Relaxed structures: I-42d ZnGeP2(100) on P63/mmc Na3Sb(10-11)

2 cells of ZnGeP2(100) on 2 of Na3Sb(10-11), with [010] along [1-210]; the film is strained by −1.8% and −2.5% in the plane and +2.1% along its normal. The learned potential PET-MAD placed the film on the substrate, for up to three pairs of terminations. DFT then relaxed up to 6 Å on each side of the interface, with the rest of the substrate held and the rest of the film rigid, and the same atoms of each slab alone.

The strained slab of I-42d ZnGeP2(100) alone (36 Ge, 72 P and 36 Zn atoms), relaxed in r2SCAN+rVV10:
144
Lattice="5.2981 0 0 0 20.969 0 0 0 38.4" pbc="T T F"
P 1.567 0.906 6.691
P 1.569 11.39 6.69
P 3.16 2.494 6.795
P 3.162 12.978 6.795
Ge 5.086 1.635 8.137
Ge 5.088 12.119 8.136
Ge 2.083 4.193 8.167
Ge 2.084 14.677 8.166
Zn 2.18 9.803 8.268
Zn 2.178 20.287 8.269
Zn 0.369 5.999 8.428
Zn 0.37 16.483 8.428
P 3.74 5.268 9.449
P 1.193 7.99 9.396
P 3.741 15.752 9.449
P 1.193 18.475 9.397
P 3.931 0.126 9.48
P 3.933 10.61 9.479
P 1.056 2.794 9.673
P 1.057 13.279 9.672
Zn 2.499 1.416 10.85
Ge 2.568 6.716 10.818
Zn 2.5 11.9 10.849
Ge 2.568 17.2 10.818
Ge 5.161 9.264 10.862
Ge 5.16 19.749 10.862
Zn 5.059 4.111 11.005
Zn 5.06 14.595 11.005
P 3.831 7.996 12.232
P 3.831 18.48 12.231
P 1.169 0.103 12.258
P 3.777 2.727 12.318
P 1.212 5.436 12.253
P 1.169 10.588 12.258
P 3.777 13.212 12.317
P 1.212 15.92 12.253
Ge 5.135 1.433 13.652
Ge 2.488 4.064 13.653
Zn 5.137 6.688 13.651
Zn 2.487 9.293 13.651
Ge 5.135 11.918 13.652
Ge 2.488 14.549 13.653
Zn 5.137 17.172 13.651
Zn 2.487 19.777 13.651
P 3.825 0.126 15.04
P 1.164 2.748 15.008
P 3.8 5.371 15.04
P 3.825 10.61 15.04
P 1.164 13.233 15.008
P 3.8 15.856 15.04
P 1.162 7.991 15.072
P 1.162 18.476 15.072
Zn 2.487 1.446 16.425
Zn 5.136 4.05 16.425
Ge 2.486 6.675 16.426
Ge 5.137 9.306 16.427
Zn 2.487 11.93 16.425
Zn 5.136 14.535 16.425
Ge 2.486 17.16 16.426
Ge 5.137 19.791 16.427
P 1.151 0.129 17.814
P 3.811 2.749 17.846
P 1.176 5.368 17.813
P 3.813 7.991 17.782
P 1.151 10.614 17.814
P 3.811 13.234 17.846
P 1.176 15.853 17.813
P 3.813 18.475 17.782
Ge 5.135 1.433 19.2
Ge 2.488 4.064 19.2
Zn 5.137 6.688 19.199
Zn 2.487 9.293 19.199
Ge 5.135 11.918 19.2
Ge 2.488 14.549 19.2
Zn 5.137 17.172 19.199
Zn 2.487 19.777 19.199
P 3.825 0.126 20.587
P 1.164 2.748 20.555
P 3.8 5.371 20.588
P 1.162 7.991 20.62
P 3.825 10.61 20.587
P 1.164 13.233 20.555
P 3.8 15.856 20.588
P 1.162 18.476 20.62
Zn 2.487 1.446 21.973
Zn 5.136 4.05 21.973
Ge 2.486 6.675 21.974
Ge 5.137 9.306 21.974
Zn 2.487 11.93 21.973
Zn 5.136 14.535 21.973
Ge 2.486 17.16 21.974
Ge 5.137 19.791 21.974
P 3.813 7.991 23.329
P 3.813 18.475 23.329
P 1.151 0.129 23.362
P 3.811 2.749 23.393
P 1.176 5.368 23.361
P 1.151 10.614 23.362
P 3.811 13.234 23.393
P 1.176 15.853 23.361
Ge 5.135 1.433 24.748
Ge 2.488 4.064 24.748
Zn 5.137 6.688 24.747
Zn 2.487 9.293 24.747
Ge 5.135 11.918 24.748
Ge 2.488 14.549 24.748
Zn 5.137 17.172 24.747
Zn 2.487 19.777 24.747
P 3.81 0.096 26.134
P 1.202 2.724 26.082
P 3.771 5.43 26.139
P 3.81 10.58 26.134
P 1.202 13.209 26.082
P 3.771 15.915 26.139
P 1.151 7.99 26.169
P 1.151 18.474 26.169
Zn 5.208 4.097 27.398
Zn 5.208 14.581 27.398
Ge 5.112 9.262 27.532
Ge 5.112 19.746 27.532
Zn 2.467 1.389 27.551
Ge 2.42 6.705 27.58
Zn 2.467 11.874 27.551
Ge 2.42 17.189 27.58
P 3.92 2.776 28.72
P 3.92 13.26 28.72
P 1.036 0.104 28.934
P 1.246 5.259 28.947
P 1.036 10.588 28.934
P 1.246 15.743 28.947
P 3.785 7.983 28.996
P 3.785 18.468 28.996
Zn 4.621 5.993 29.977
Zn 4.621 16.477 29.977
Ge 2.913 4.181 30.238
Zn 2.784 9.787 30.163
Ge 2.913 14.665 30.238
Zn 2.784 20.272 30.163
Ge 5.195 1.641 30.274
Ge 5.195 12.126 30.274
P 1.835 2.494 31.622
P 1.835 12.979 31.622
P 3.426 0.899 31.724
P 3.426 11.384 31.724
